Relaxed point defects in BaIn2Se4 (Fddd)

Each is one defect in a periodic cell, named by the atoms that it adds and removes. Nearby atoms may have rearranged, and its site needn't be the most stable one. Unless it was free, the lattice is the bulk crystal's, which may come from another functional.

Fe in place of one In atom (Ba8FeIn15Se32, charge -1, atomic moments summing to 3.6 μB), loosely relaxed in r2SCAN+rVV10:
56
Lattice="-6.8197 11.2646 0 -6.8197 -11.2646 0 -6.8197 0 11.3838" pbc="T T T"
Se -6.759 -7.724 0.023
In -8.522 -5.882 0.031
Se -10.003 -1.94 0.043
In -12.459 -1.242 0.041
In -8.524 0.236 0.003
Se -10.291 2.077 0.026
Se -6.899 7.711 0.018
Se -10.246 -5.617 1.983
Se -13.673 -0.002 1.999
Se -6.796 -0.007 1.958
Se -10.227 5.622 1.956
Ba -8.453 -2.841 2.944
Ba -11.946 2.839 2.871
Ba -5.11 2.83 2.867
Ba -8.612 8.44 2.865
Se -6.735 -5.579 3.728
Se -10.2 -0.007 3.709
Se -3.42 0.029 3.721
Se -6.835 5.647 3.725
Se -10.406 -7.501 5.722
In -7.941 -6.745 5.697
In -11.975 -5.386 5.707
Se -10.204 -3.549 5.719
Se -6.791 -2.212 5.717
Se -13.877 -1.893 5.667
In -11.414 -1.219 5.686
In -5.115 -0.325 5.705
In -15.354 0.291 5.682
In -9.016 1.213 5.698
Se -6.562 1.889 5.72
Se -13.601 2.124 5.662
Se -10.254 3.51 5.661
In -8.624 5.488 5.67
Fe -12.57 6.834 5.679
Se -10.238 7.517 5.661
Se -13.514 5.689 7.646
Se -13.701 -5.64 7.652
Se -17.029 0.043 7.666
Se -10.23 -0.012 7.675
Ba -15.441 -2.833 8.468
Ba -8.451 -2.848 8.491
Ba -11.947 2.837 8.453
Ba -11.935 -8.435 8.57
Se -10.229 -5.63 9.38
Se -13.661 -0.009 9.4
Se -6.781 -0.012 9.417
Se -10.211 5.606 9.434
Se -10.159 -2.091 11.338
Se -10.456 1.921 11.347
In -11.417 -4.406 11.359
Se -13.87 -3.701 11.373
In -11.934 -0.26 11.351
In -8.003 1.216 11.381
Se -13.412 3.702 11.362
In -15.865 4.402 11.364
In -11.938 5.886 11.382

Fe in place of one In atom (Ba8FeIn15Se32, charge +1, atomic moments summing to 3.6 μB), loosely relaxed in r2SCAN+rVV10:
56
Lattice="-6.8197 11.2646 0 -6.8197 -11.2646 0 -6.8197 0 11.3838" pbc="T T T"
In -8.533 -5.893 0.006
Se -7.039 -3.726 0.029
Se -10.008 -1.937 0.034
In -12.461 -1.239 0.019
In -8.518 0.233 0.006
In -1.18 1.216 0.007
Se -10.283 2.07 0.011
In -5.1 5.905 0.007
Se -6.76 -7.717 0.073
Se -10.227 -5.628 1.991
Se -13.662 -0.014 1.996
Se -6.802 -0.013 1.972
Se -10.242 5.623 1.961
Ba -11.891 2.765 2.837
Ba -5.141 2.822 2.821
Ba -8.573 8.446 2.808
Ba -8.517 -2.81 2.894
Se -10.203 -0.03 3.708
Se -3.423 -0.001 3.722
Se -6.861 5.655 3.728
Se -6.625 -5.492 3.907
Se -10.475 -7.519 5.711
In -8.036 -6.839 5.688
In -11.991 -5.35 5.704
Se -10.179 -3.565 5.717
Se -6.793 -2.166 5.723
Se -13.888 -1.912 5.665
In -11.419 -1.248 5.683
In -5.09 -0.24 5.71
In -15.345 0.273 5.68
In -9.037 1.2 5.696
Se -6.587 1.903 5.719
Se -13.599 2.137 5.661
Se -10.299 3.492 5.658
In -8.584 5.36 5.672
Fe -12.545 6.976 5.698
Se -10.262 7.444 5.682
Se -13.468 5.782 7.485
Se -13.718 -5.63 7.648
Se -17.026 0.022 7.668
Se -10.245 -0.024 7.67
Ba -15.377 -2.813 8.534
Ba -8.523 -2.788 8.538
Ba -11.897 2.783 8.485
Ba -11.956 -8.439 8.608
Se -10.203 -5.636 9.364
Se -13.65 -0.007 9.409
Se -6.792 -0.002 9.407
Se -10.224 5.62 9.417
In -11.397 -4.401 11.348
Se -13.412 3.733 11.303
Se -10.16 -2.085 11.351
In -11.936 -0.261 11.37
Se -10.45 1.915 11.36
In -15.874 4.393 11.37
Se -13.714 7.709 11.363

Fe in place of one In atom (Ba8FeIn15Se32, charge +3, atomic moments summing to 3.5 μB), relaxed in r2SCAN+rVV10:
56
Lattice="-6.8197 11.2646 0 -6.8197 -11.2646 0 -6.8197 0 11.3838" pbc="T T T"
In -8.51 -5.9 0.004
In -4.552 -4.405 0.013
Se -10.005 -1.911 0.019
In -12.464 -1.244 0.033
In -8.523 0.262 0.011
Se -10.294 2.077 0.042
In -9.029 4.383 0.034
Se -6.875 7.695 0.014
Se -10.232 -5.604 1.939
Se -13.662 0.034 1.972
Se -6.808 0.021 1.973
Se -10.179 5.639 2.02
Ba -8.483 -2.843 2.842
Ba -11.933 2.803 2.826
Ba -5.098 2.828 2.829
Ba -8.574 8.526 2.762
Se -6.803 -5.637 3.694
Se -10.231 -0.095 3.726
Se -3.457 0.039 3.736
Se -6.628 5.749 3.932
Se -10.532 -7.211 5.715
In -7.952 -6.831 5.694
Fe -11.95 -5.369 5.701
Se -10.339 -3.752 5.704
Se -6.92 -2.094 5.708
Se -13.935 -1.922 5.656
In -11.51 -1.233 5.677
In -5.153 -0.258 5.707
In -15.372 0.265 5.681
In -9.031 1.135 5.7
Se -6.609 1.919 5.726
Se -13.619 2.101 5.674
Se -10.267 3.479 5.669
In -8.602 5.374 5.678
In -12.46 6.874 5.683
Se -10.003 7.56 5.663
Se -13.468 -5.53 7.45
Se -10.263 -0.114 7.652
Se -17.061 0.041 7.651
Se -13.597 5.63 7.682
Ba -11.935 2.78 8.515
Ba -11.919 -8.463 8.609
Ba -8.5 -2.867 8.57
Ba -15.394 -2.781 8.56
Se -10.209 -5.668 9.431
Se -13.654 -0.019 9.421
Se -6.8 -0.035 9.404
Se -10.169 5.577 9.372
Se -10.154 -2.073 11.337
In -7.996 1.241 11.345
In -11.899 5.896 11.321
Se -13.554 -7.711 11.372
Se -13.833 -3.737 11.364
In -11.936 -0.265 11.382
Se -10.451 1.908 11.371
Se -13.39 3.726 11.382

Fe in place of one In atom (Ba8FeIn15Se32, charge -3, atomic moments summing to 3.6 μB), loosely relaxed in r2SCAN+rVV10:
56
Lattice="-6.8197 11.2646 0 -6.8197 -11.2646 0 -6.8197 0 11.3838" pbc="T T T"
Se -6.744 -7.612 0.022
In -4.852 -4.873 0.002
Se -10.018 -1.952 0.022
In -5.083 -0.374 0.012
In -8.52 0.193 0.035
Se -10.296 2.028 0.033
Se -7.292 -3.454 0.054
In -9.022 4.397 0.054
Se -10.248 -5.633 1.951
Se -6.795 -0.017 1.99
Se -13.736 0.089 1.991
Se -9.931 5.432 2.219
Ba -8.531 8.405 2.688
Ba -11.886 2.857 2.852
Ba -5.13 2.869 2.864
Ba -8.591 -2.831 2.969
Se -6.812 -5.616 3.698
Se -10.242 -0.003 3.728
Se -3.436 0.007 3.713
Se -6.606 5.758 3.742
Se -13.882 -1.875 5.613
In -8.397 5.399 5.573
Se -9.953 7.561 5.596
Se -10.523 -7.405 5.675
In -8.077 -6.78 5.715
In -11.371 -1.359 5.697
In -5.113 -0.255 5.701
In -15.337 0.297 5.653
In -9.075 1.216 5.722
Se -6.613 1.902 5.713
Se -13.605 2.157 5.668
Se -10.224 3.575 5.735
In -12.386 6.835 5.665
Fe -12.008 -5.411 5.752
Se -10.259 -3.681 5.76
Se -6.853 -2.107 5.76
Se -13.625 -5.599 7.637
Se -13.557 5.661 7.648
Se -17.028 0.035 7.651
Se -10.285 -0.017 7.68
Ba -15.331 -2.83 8.502
Ba -11.962 2.812 8.505
Ba -11.882 -8.346 8.563
Ba -8.61 -2.874 8.57
Se -9.877 -5.86 9.244
Se -6.897 0.099 9.348
Se -13.648 -0.005 9.433
Se -10.24 5.62 9.387
Se -10.272 -2.29 11.349
Se -13.663 7.791 11.311
In -15.334 -5.726 11.368
In -19.252 -1.051 11.352
In -8.024 1.335 11.362
Se -10.521 1.878 11.37
Se -13.372 3.703 11.373
In -11.948 5.915 11.359

Fe in place of one In atom (Ba8FeIn15Se32, charge -2, atomic moments summing to 3 μB), loosely relaxed in r2SCAN+rVV10:
56
Lattice="-6.8197 11.2646 0 -6.8197 -11.2646 0 -6.8197 0 11.3838" pbc="T T T"
Se -6.765 -7.724 0.034
In -8.524 -5.875 0.038
In -12.452 -1.238 0.049
In -8.531 0.233 0.02
Se -6.9 7.716 0.017
Se -9.999 -1.95 0.071
Se -10.303 2.073 0.058
Se -10.24 5.629 1.95
Se -10.249 -5.617 1.987
Se -13.683 0.001 1.994
Se -6.779 -0.019 1.954
Ba -5.128 2.829 2.863
Ba -11.983 2.87 2.912
Ba -8.633 8.445 2.865
Ba -8.399 -2.869 3.001
Se -10.218 -0.034 3.696
Se -3.39 0.066 3.708
Se -6.831 5.656 3.708
Se -6.72 -5.566 3.794
Se -10.522 -7.592 5.722
In -8.004 -6.775 5.713
In -11.981 -5.429 5.71
Se -10.214 -3.579 5.722
Se -6.723 -2.185 5.713
Se -13.884 -1.945 5.666
In -11.429 -1.23 5.688
In -5.116 -0.236 5.704
In -15.331 0.258 5.685
In -9.031 1.19 5.698
Se -6.597 1.963 5.719
Se -13.567 2.061 5.666
Se -10.257 3.515 5.661
In -8.616 5.495 5.668
Fe -12.492 6.886 5.672
Se -10.182 7.553 5.656
Se -13.476 5.715 7.585
Se -13.701 -5.631 7.67
Se -10.251 -0.035 7.691
Se -17 0.072 7.681
Ba -8.393 -2.876 8.433
Ba -11.976 2.868 8.416
Ba -15.462 -2.829 8.462
Ba -11.949 -8.435 8.576
Se -10.213 -5.639 9.374
Se -13.681 0.003 9.404
Se -6.777 -0.014 9.419
Se -10.21 5.61 9.438
In -11.416 -4.404 11.34
Se -10.149 -2.094 11.3
In -11.929 -0.263 11.326
Se -10.465 1.926 11.323
Se -13.87 -3.696 11.373
In -8.013 1.216 11.374
Se -13.418 3.701 11.353
In -15.872 4.395 11.37
In -11.942 5.887 11.382

Fe in place of one In atom (Ba8FeIn15Se32, atomic moments summing to 4.4 μB), loosely relaxed in r2SCAN+rVV10:
56
Lattice="-6.8197 11.2646 0 -6.8197 -11.2646 0 -6.8197 0 11.3838" pbc="T T T"
Se -6.76 -7.721 0.034
In -8.528 -5.887 0.019
Se -7.046 -3.712 0
Se -10.008 -1.936 0.033
In -12.462 -1.238 0.034
In -8.521 0.237 0.005
Se -10.287 2.075 0.016
In -5.11 5.892 0.002
Se -6.894 7.711 0.009
Se -10.239 -5.623 1.988
Se -13.673 -0.004 1.998
Se -6.8 -0.01 1.965
Se -10.228 5.618 1.957
Ba -11.928 2.809 2.845
Ba -5.116 2.823 2.848
Ba -8.589 8.44 2.829
Ba -8.497 -2.825 2.901
Se -10.206 -0.017 3.707
Se -3.428 0.001 3.721
Se -6.847 5.648 3.728
Se -6.675 -5.517 3.791
Se -10.413 -7.498 5.718
In -7.962 -6.754 5.697
In -11.977 -5.374 5.708
Se -10.194 -3.553 5.718
Se -6.81 -2.193 5.718
Se -13.889 -1.892 5.666
In -11.42 -1.232 5.685
In -5.102 -0.291 5.705
In -15.353 0.296 5.681
In -9.037 1.207 5.698
Se -6.577 1.877 5.719
Se -13.603 2.146 5.662
Se -10.284 3.502 5.661
In -8.592 5.401 5.673
Fe -12.551 6.907 5.689
Se -10.229 7.468 5.664
Se -13.474 5.748 7.595
Se -13.709 -5.641 7.652
Se -17.035 0.016 7.665
Se -10.24 -0.019 7.676
Ba -15.408 -2.829 8.506
Ba -8.496 -2.822 8.534
Ba -11.933 2.813 8.479
Ba -11.938 -8.441 8.585
Se -10.224 -5.633 9.373
Se -13.659 -0.008 9.402
Se -6.787 -0.01 9.412
Se -10.216 5.609 9.426
Se -10.164 -2.089 11.349
Se -13.411 3.713 11.348
In -11.41 -4.408 11.358
In -11.937 -0.26 11.358
In -8.002 1.217 11.38
Se -10.455 1.917 11.354
In -15.867 4.398 11.363

Fe in place of one In atom (Ba8FeIn15Se32, charge +2, atomic moments summing to 2.9 μB), relaxed in r2SCAN+rVV10:
56
Lattice="-6.8197 11.2646 0 -6.8197 -11.2646 0 -6.8197 0 11.3838" pbc="T T T"
In -4.552 -4.406 0.027
Se -10.005 -1.913 0.043
In -12.458 -1.224 0.022
In -8.511 0.255 0.019
Se -10.282 2.077 0.035
Se -6.566 3.734 0.004
In -9.029 4.388 0.013
Se -6.863 7.703 0.017
Se -10.222 -5.638 1.949
Se -13.66 0.023 1.984
Se -6.803 -0.014 1.984
Se -10.169 5.624 2.017
Ba -11.928 2.8 2.82
Ba -5.102 2.811 2.821
Ba -8.566 8.512 2.762
Ba -8.492 -2.851 2.852
Se -6.803 -5.637 3.693
Se -10.233 -0.094 3.731
Se -3.452 0.031 3.729
Se -6.639 5.743 3.916
Se -10.538 -7.221 5.712
In -7.96 -6.825 5.69
Fe -11.962 -5.37 5.703
Se -10.347 -3.743 5.707
Se -6.915 -2.095 5.716
Se -13.936 -1.929 5.664
In -11.515 -1.225 5.68
In -5.148 -0.254 5.701
In -15.376 0.263 5.68
In -9.019 1.127 5.7
Se -6.603 1.93 5.719
Se -13.626 2.108 5.661
Se -10.259 3.474 5.669
In -8.596 5.371 5.679
In -12.465 6.873 5.686
Se -10.004 7.554 5.663
Se -13.482 -5.532 7.467
Se -10.26 -0.112 7.65
Se -17.063 0.046 7.652
Se -13.605 5.628 7.682
Ba -11.933 2.788 8.508
Ba -11.918 -8.458 8.611
Ba -8.499 -2.858 8.576
Ba -15.393 -2.763 8.569
Se -10.218 -5.648 9.425
Se -13.659 0.012 9.407
Se -6.799 -0.023 9.396
Se -10.171 5.608 9.37
Se -10.162 -2.074 11.346
Se -10.451 1.906 11.347
In -11.889 5.901 11.336
Se -13.559 -7.719 11.371
In -15.332 -5.901 11.378
Se -13.835 -3.738 11.357
In -11.948 -0.261 11.371
In -7.998 1.223 11.359

V in place of one In atom (Ba8In15Se32V, charge +2), relaxed in r2SCAN+rVV10:
56
Lattice="-6.8197 11.2646 0 -6.8197 -11.2646 0 -6.8197 0 11.3838" pbc="T T T"
Se -6.755 -7.719 0.049
In -8.529 -5.899 0.002
Se -7.037 -3.731 0.033
Se -10.016 -1.922 0.002
In -5.127 -0.259 0.013
In -8.511 0.241 0.01
Se -3.629 1.909 0.001
In -5.09 5.903 -0.001
Se -10.223 -5.632 1.988
Se -13.664 -0.015 1.98
Se -6.816 -0.013 1.994
Se -10.23 5.616 1.979
Ba -8.589 -2.79 2.83
Ba -11.875 2.735 2.778
Ba -5.127 2.819 2.816
Ba -8.541 8.442 2.773
Se -10.22 -0.028 3.713
Se -3.418 -0.023 3.727
Se -6.848 5.659 3.731
Se -6.579 -5.427 3.826
Se -10.417 -7.481 5.714
In -7.984 -6.77 5.697
In -11.967 -5.332 5.709
Se -10.167 -3.546 5.718
Se -6.801 -2.196 5.709
Se -13.922 -1.896 5.664
In -11.443 -1.253 5.681
In -5.069 -0.2 5.709
In -15.334 0.317 5.679
In -9.068 1.199 5.699
Se -6.608 1.892 5.72
Se -13.579 2.201 5.661
Se -10.338 3.493 5.661
In -8.488 5.196 5.673
V -12.648 6.963 5.696
Se -10.419 7.306 5.685
Se -13.4 5.838 7.57
Se -13.708 -5.63 7.651
Se -17.023 -0.001 7.661
Se -10.262 -0.028 7.667
Ba -11.884 2.756 8.544
Ba -11.94 -8.44 8.615
Ba -15.345 -2.816 8.566
Ba -8.58 -2.768 8.597
Se -10.209 -5.628 9.372
Se -13.644 -0.013 9.415
Se -6.803 -0.002 9.383
Se -10.216 5.616 9.403
Se -13.406 3.734 11.328
In -11.397 -4.408 11.369
Se -10.174 -2.083 11.382
In -19.29 -1.234 11.376
In -7.997 1.221 11.375
Se -17.092 2.076 11.37
In -15.865 4.398 11.37
Se -13.707 7.705 11.355

V in place of one In atom (Ba8In15Se32V, atomic moments summing to 1.8 μB), relaxed in r2SCAN+rVV10:
56
Lattice="-6.8197 11.2646 0 -6.8197 -11.2646 0 -6.8197 0 11.3838" pbc="T T T"
Se -6.761 -7.725 0.04
In -8.529 -5.891 0.023
Se -7.047 -3.716 0.01
Se -10.009 -1.937 0.028
In -12.464 -1.241 0.023
In -8.524 0.238 0.004
Se -10.291 2.075 0.016
Se -10.245 -5.624 1.986
Se -13.666 -0.008 1.994
Se -6.806 -0.011 1.967
Se -10.222 5.616 1.961
Ba -11.928 2.808 2.847
Ba -5.12 2.823 2.847
Ba -8.575 8.443 2.824
Ba -8.51 -2.82 2.899
Se -10.204 -0.007 3.709
Se -3.423 0.008 3.719
Se -6.838 5.65 3.729
Se -6.708 -5.539 3.769
Se -10.42 -7.501 5.719
In -7.969 -6.775 5.697
In -11.972 -5.368 5.708
Se -10.19 -3.548 5.717
Se -6.804 -2.188 5.719
Se -13.88 -1.897 5.665
In -11.418 -1.228 5.683
In -5.094 -0.285 5.706
In -15.349 0.288 5.679
In -9.039 1.219 5.7
Se -6.577 1.881 5.719
Se -13.6 2.135 5.662
Se -10.283 3.522 5.664
In -8.587 5.422 5.672
V -12.545 6.884 5.687
Se -10.19 7.509 5.662
Se -13.504 5.727 7.616
Se -13.702 -5.638 7.652
Se -17.028 0.024 7.666
Se -10.24 -0.011 7.674
Ba -15.395 -2.825 8.509
Ba -8.51 -2.817 8.534
Ba -11.934 2.811 8.48
Ba -11.943 -8.441 8.588
Se -10.229 -5.634 9.377
Se -13.659 -0.009 9.404
Se -6.794 -0.011 9.406
Se -10.211 5.607 9.425
Se -13.411 3.709 11.345
In -11.413 -4.414 11.365
Se -10.17 -2.093 11.355
In -11.941 -0.262 11.364
In -8.003 1.214 11.382
Se -10.455 1.913 11.356
In -15.867 4.396 11.364
In -11.93 5.889 11.38
Se -13.715 7.707 11.38

V in place of one In atom (Ba8In15Se32V, charge -2, atomic moments summing to 3.2 μB), relaxed in r2SCAN+rVV10:
56
Lattice="-6.8197 11.2646 0 -6.8197 -11.2646 0 -6.8197 0 11.3838" pbc="T T T"
Se -6.827 -7.826 0.015
In -8.508 -5.931 0.041
Se -7.074 -3.716 0.014
In -12.443 -1.253 0.024
In -8.546 0.269 0.024
Se -10.281 2.13 0.042
Se -9.98 -1.935 0.06
Se -10.25 -5.623 1.985
Se -6.81 -0.007 1.972
Se -10.283 5.695 1.983
Se -13.552 -0.076 2.055
Ba -11.996 2.845 2.816
Ba -8.546 8.474 2.811
Ba -8.462 -2.844 2.939
Ba -5.132 2.824 2.867
Se -6.857 -5.641 3.742
Se -10.187 0.022 3.708
Se -3.422 0.013 3.728
Se -6.817 5.655 3.725
Se -13.591 2.086 5.641
Se -10.283 3.576 5.634
V -12.399 6.761 5.647
Se -10.494 -7.554 5.749
In -8.028 -6.828 5.697
In -11.961 -5.38 5.726
Se -10.194 -3.543 5.716
Se -6.745 -2.243 5.687
Se -13.838 -1.921 5.688
In -11.401 -1.196 5.679
In -5.124 -0.304 5.728
In -15.337 0.245 5.684
In -9.04 1.25 5.697
Se -6.582 1.904 5.748
In -8.576 5.489 5.676
Se -10.038 7.628 5.674
Se -13.607 5.644 7.606
Se -13.691 -5.637 7.669
Se -17.016 0.029 7.668
Se -10.223 0.014 7.681
Ba -15.396 -2.814 8.53
Ba -8.425 -2.836 8.489
Ba -11.98 2.854 8.451
Ba -11.955 -8.45 8.636
Se -6.634 -0.104 9.318
Se -10.302 -5.571 9.356
Se -13.691 0.012 9.408
Se -10.196 5.613 9.431
Se -10.149 -2.006 11.321
In -8.13 1.008 11.347
Se -10.589 2.053 11.35
In -11.416 -4.335 11.359
In -11.941 -0.17 11.354
Se -13.406 3.671 11.363
In -15.848 4.51 11.362
In -11.932 5.843 11.379
Se -13.709 7.675 11.375

V in place of one In atom (Ba8In15Se32V, charge -4, atomic moments summing to 1.8 μB), loosely relaxed in r2SCAN+rVV10:
56
Lattice="-6.8197 11.2646 0 -6.8197 -11.2646 0 -6.8197 0 11.3838" pbc="T T T"
In -8.489 -6.022 0.028
Se -7.123 -3.754 0.022
In -8.547 0.251 0.037
Se -9.982 -1.946 0.084
Se -10.272 -5.634 1.954
Se -6.804 -0.042 1.974
Se -10.325 5.717 1.952
Se -13.41 -0.164 2.104
Ba -11.992 2.803 2.758
Ba -8.54 8.515 2.772
Ba -5.188 2.879 2.882
Ba -8.513 -2.935 2.969
Se -10.026 0.013 3.636
Se -3.391 0.087 3.719
Se -6.898 5.706 3.681
Se -6.877 -5.751 4.048
Se -6.734 -2.145 5.575
In -11.63 -0.87 5.583
In -15.221 0.17 5.611
Se -13.103 1.574 5.563
Se -10.264 3.522 5.603
In -8.628 5.483 5.648
Se -10.187 7.58 5.598
Se -10.6 -7.415 5.684
In -12 -5.265 5.678
Se -10.344 -3.324 5.712
Se -13.918 -2.104 5.689
In -9.001 1.193 5.706
V -12.538 6.886 5.675
In -5.053 -0.226 5.779
Se -6.575 1.927 5.752
In -14.716 4.095 6.246
Se -13.755 -5.58 7.64
Se -16.871 0.149 7.611
Se -10.213 0.037 7.702
Se -13.227 5.988 7.749
Ba -8.404 -2.744 8.425
Ba -12.014 2.871 8.426
Ba -15.483 -2.812 8.526
Ba -11.97 -8.398 8.587
Se -6.336 -0.229 9.081
Se -10.307 -5.514 9.321
Se -13.697 -0.013 9.409
Se -10.169 5.584 9.433
In -8.297 0.745 11.187
In -11.439 -4.265 11.334
Se -10.147 -1.956 11.286
Se -13.487 3.731 11.336
In -15.907 4.553 11.33
In -11.946 5.867 11.333
Se -13.722 7.701 11.347
Se -13.683 -7.94 11.371
In -19.263 -1.202 11.35
In -11.929 -0.077 11.354
Se -17.094 2.133 11.369
Se -10.717 2.198 11.371

V in place of one In atom (Ba8In15Se32V, charge -3, atomic moments summing to 1.2 μB), loosely relaxed in r2SCAN+rVV10:
56
Lattice="-6.8197 11.2646 0 -6.8197 -11.2646 0 -6.8197 0 11.3838" pbc="T T T"
Se -6.827 -7.877 0.001
In -8.475 -5.957 0.038
Se -7.067 -3.721 0.026
In -8.545 0.253 0.032
Se -9.983 -1.95 0.07
Se -10.292 5.692 1.933
Se -10.256 -5.627 1.958
Se -13.554 -0.078 2.019
Se -6.8 -0.036 1.965
Ba -11.984 2.839 2.811
Ba -8.567 8.479 2.786
Ba -5.159 2.875 2.865
Ba -8.505 -2.93 2.991
Se -10.098 -0.001 3.611
Se -3.382 0.087 3.699
Se -6.884 5.694 3.668
Se -6.886 -5.743 4.068
Se -6.746 -2.142 5.609
In -11.647 -0.875 5.61
Se -13.165 1.577 5.585
Se -10.266 3.525 5.603
In -8.611 5.474 5.635
Se -10.176 7.571 5.591
Se -10.591 -7.448 5.661
In -11.986 -5.293 5.665
Se -10.359 -3.332 5.709
Se -13.934 -2.095 5.674
In -5.083 -0.212 5.693
In -15.274 0.157 5.655
In -9.027 1.188 5.663
Se -6.602 1.932 5.714
V -12.527 6.894 5.684
In -14.717 4.12 6.287
Se -13.741 -5.594 7.631
Se -16.98 0.093 7.632
Se -10.21 0.033 7.683
Se -13.18 6.006 7.77
Ba -8.435 -2.79 8.401
Ba -11.997 2.87 8.402
Ba -11.954 -8.384 8.545
Ba -15.465 -2.833 8.508
Se -10.253 -5.554 9.32
Se -6.598 -0.088 9.266
Se -13.7 -0.008 9.402
Se -10.143 5.579 9.436
In -11.39 -4.291 11.313
Se -10.112 -1.963 11.277
In -11.942 -0.153 11.34
In -8.17 0.953 11.293
Se -10.601 2.077 11.334
Se -13.425 3.707 11.323
In -15.873 4.485 11.33
In -11.923 5.873 11.329
In -19.258 -1.243 11.374
Se -17.111 2.115 11.375
Se -13.717 7.695 11.351

V in place of one In atom (Ba8In15Se32V, charge -1, atomic moments summing to 2.5 μB), relaxed in r2SCAN+rVV10:
56
Lattice="-6.8197 11.2646 0 -6.8197 -11.2646 0 -6.8197 0 11.3838" pbc="T T T"
Se -6.769 -7.719 0.023
In -8.536 -5.881 0.04
Se -7.053 -3.706 0.014
In -12.455 -1.23 0.029
In -8.526 0.247 0.02
Se -10.297 2.082 0.04
Se -10.002 -1.931 0.056
Se -10.262 -5.616 1.986
Se -13.67 0.009 1.989
Se -6.791 -0.011 1.966
Se -10.23 5.634 1.96
Ba -8.567 8.457 2.821
Ba -5.123 2.82 2.854
Ba -11.973 2.851 2.873
Ba -8.453 -2.843 2.959
Se -6.839 -5.634 3.749
Se -10.195 0.012 3.706
Se -3.422 0.01 3.718
Se -6.822 5.649 3.716
Se -10.493 -7.552 5.721
In -8.031 -6.817 5.697
In -11.968 -5.385 5.708
Se -10.198 -3.551 5.719
Se -6.742 -2.235 5.717
Se -13.846 -1.909 5.664
In -11.402 -1.207 5.684
In -5.124 -0.296 5.705
In -15.349 0.252 5.681
In -9.045 1.242 5.701
Se -6.59 1.905 5.721
Se -13.603 2.089 5.663
Se -10.277 3.571 5.664
In -8.573 5.485 5.673
V -12.405 6.768 5.666
Se -10.043 7.621 5.663
Se -13.611 5.641 7.613
Se -13.685 -5.638 7.665
Se -17.03 0.023 7.668
Se -10.23 0.004 7.679
Ba -8.452 -2.853 8.478
Ba -15.387 -2.815 8.508
Ba -11.975 2.848 8.454
Ba -11.944 -8.446 8.585
Se -10.241 -5.634 9.384
Se -13.671 0.009 9.409
Se -6.79 -0.009 9.411
Se -10.211 5.618 9.428
Se -10.162 -2.086 11.32
Se -10.463 1.924 11.341
In -11.42 -4.403 11.359
In -11.937 -0.258 11.352
In -8.012 1.221 11.374
Se -13.42 3.709 11.36
In -15.873 4.406 11.366
In -11.938 5.89 11.377
Se -13.711 7.72 11.374

V in place of one In atom (Ba8In15Se32V, charge +1, atomic moments summing to 1 μB), relaxed in r2SCAN+rVV10:
56
Lattice="-6.8197 11.2646 0 -6.8197 -11.2646 0 -6.8197 0 11.3838" pbc="T T T"
Se -6.755 -7.724 0.048
In -8.524 -5.896 0.007
Se -7.043 -3.722 0.015
Se -10.015 -1.93 0.01
In -12.469 -1.238 0.008
In -5.124 -0.262 0
In -8.516 0.237 0.004
Se -10.278 2.074 0.001
Se -10.228 -5.632 1.984
Se -13.665 -0.013 1.988
Se -6.813 -0.012 1.982
Se -10.227 5.613 1.968
Ba -11.895 2.764 2.816
Ba -5.127 2.824 2.836
Ba -8.561 8.439 2.805
Ba -8.561 -2.805 2.858
Se -10.216 -0.026 3.712
Se -3.418 -0.002 3.719
Se -6.85 5.652 3.732
Se -6.627 -5.447 3.815
Se -10.406 -7.489 5.716
In -7.955 -6.782 5.695
In -11.974 -5.36 5.709
Se -10.181 -3.556 5.717
Se -6.824 -2.179 5.714
Se -13.906 -1.904 5.665
In -11.435 -1.251 5.682
In -5.072 -0.25 5.708
In -15.342 0.3 5.678
In -9.052 1.202 5.7
Se -6.59 1.876 5.72
Se -13.582 2.153 5.66
Se -10.306 3.494 5.661
In -8.567 5.336 5.674
V -12.608 6.966 5.695
Se -10.306 7.409 5.672
Se -13.436 5.814 7.577
Se -13.711 -5.638 7.65
Se -17.021 0.017 7.667
Se -10.256 -0.027 7.669
Ba -15.372 -2.823 8.533
Ba -11.903 2.779 8.506
Ba -11.942 -8.439 8.597
Ba -8.555 -2.791 8.572
Se -10.216 -5.632 9.375
Se -13.647 -0.014 9.41
Se -6.8 -0.007 9.395
Se -10.213 5.61 9.415
Se -13.406 3.72 11.331
In -11.406 -4.412 11.367
Se -10.171 -2.09 11.374
In -8 1.216 11.38
Se -10.453 1.91 11.37
In -15.863 4.397 11.368
In -11.919 5.896 11.382
Se -13.711 7.706 11.373

Cr in place of one In atom (Ba8CrIn15Se32, charge +3, atomic moments summing to 1.8 μB), loosely relaxed in r2SCAN+rVV10:
56
Lattice="-6.8197 11.2646 0 -6.8197 -11.2646 0 -6.8197 0 11.3838" pbc="T T T"
Se -6.744 -7.717 0.034
Se -7.041 -3.723 0.013
Se -10.016 -1.925 -0.001
In -12.472 -1.249 0.008
In -5.114 -0.268 0.018
In -8.522 0.242 0.003
Se -3.63 1.906 0.008
In -9.048 4.377 0.002
Se -10.219 -5.622 1.971
Se -13.667 -0.009 1.977
Se -6.822 0.004 1.979
Se -10.245 5.621 1.977
Ba -8.568 -2.802 2.84
Ba -11.893 2.746 2.799
Ba -5.13 2.828 2.835
Ba -8.559 8.441 2.798
Se -10.227 -0.039 3.714
Se -3.418 -0.005 3.724
Se -6.859 5.661 3.737
Se -6.559 -5.401 3.87
Se -10.405 -7.475 5.707
In -7.955 -6.792 5.693
In -11.968 -5.342 5.706
Se -10.164 -3.558 5.718
Se -6.805 -2.185 5.712
Se -13.928 -1.891 5.66
In -11.445 -1.274 5.682
In -5.058 -0.223 5.713
In -15.337 0.328 5.676
In -9.078 1.201 5.698
Se -6.611 1.865 5.726
Se -13.563 2.168 5.665
Se -10.338 3.49 5.66
In -8.53 5.24 5.675
Cr -12.622 7.016 5.701
Se -10.391 7.355 5.696
Se -13.385 5.858 7.528
Se -13.714 -5.628 7.643
Se -17.016 0.017 7.666
Se -10.271 -0.038 7.665
Ba -15.366 -2.824 8.541
Ba -11.9 2.761 8.527
Ba -11.936 -8.437 8.592
Ba -8.564 -2.784 8.585
Se -10.198 -5.638 9.383
Se -13.635 -0.042 9.426
Se -6.799 -0.015 9.391
Se -10.226 5.599 9.406
Se -13.408 3.726 11.333
In -15.335 -5.899 11.376
In -11.403 -4.403 11.359
Se -10.161 -2.085 11.379
In -7.994 1.231 11.363
Se -17.11 2.064 11.377
In -11.926 5.901 11.379
Se -13.721 7.7 11.377
